Relaxed structures from a DFT study of a free-standing 0.32 nm thick (11-20) film of Pd2Si (P-62m); 5 atomic layers, unlike faces with the top one Pd-terminated and cut 0.44 Å above the next Pd layer

They can include metastable forms, forms that only their symmetry keeps from distorting, and reference structures, such as a clean host or a free molecule. Many lattices were held, and may come from another functional.

A film (6 Pd and 3 Si atoms), relaxed in PBEsol:
9
Lattice="3.5042 0 0 0 11.2221 0 0 0 17.6" pbc="T T F"
Pd 0 1.497 7.608
Pd 0 9.725 7.608
Si 1.752 0 8.332
Si 0 3.865 8.755
Pd 1.752 5.611 8.766
Si 0 7.358 8.755
Pd 1.752 2.509 9.409
Pd 1.752 8.713 9.409
Pd 0 0 9.941

A film (6 Pd and 3 Si atoms), relaxed in r2SCAN:
9
Lattice="3.5042 0 0 0 11.2221 0 0 0 17.6" pbc="T T F"
Pd 0 1.477 7.56
Pd 0 9.746 7.56
Si 1.752 0 8.326
Pd 1.752 5.611 8.73
Si 0 3.907 8.846
Si 0 7.315 8.846
Pd 1.752 2.517 9.386
Pd 1.752 8.705 9.386
Pd 0 0 9.941
